Relaxed crystal structures

AgAu2NpSe6 (C2/m), relaxed in r2SCAN+rVV10:
{"group": "C2/m", "cell": {"a": 8.156, "b": 3.958, "c": 14.681, "beta": 94.79}, "sites": [["Ag", "2a", 0, 0, 0], ["Au", "4i", 0.3631, 0, 0.1944], ["Np", "2c", 0, 0, 0.5], ["Se", "4i", 0.001, 0, 0.7243], ["Se", "4i", 0.2412, 0, 0.9014], ["Se", "4i", 0.3302, 0, 0.5883]]}

AgAu2NpSe6 (C2/m), relaxed in r2SCAN+rVV10:
{"group": "C2/m", "cell": {"a": 45.289, "b": 3.852, "c": 5.812, "beta": 92.59}, "sites": [["Ag", "4i", 0.0907, 0, 0.7775], ["Au", "2a", 0, 0, 0], ["Au", "2d", 0, 0.5, 0.5], ["Au", "4i", 0.408, 0, 0.7248], ["Np", "4i", 0.2186, 0, 0.7352], ["Se", "4i", 0.0612, 0, 0.4064], ["Se", "4i", 0.1224, 0, 0.1379], ["Se", "4i", 0.2349, 0, 0.2455], ["Se", "4i", 0.3194, 0, 0.0642], ["Se", "4i", 0.3226, 0, 0.4671], ["Se", "4i", 0.47, 0, 0.1447]]}
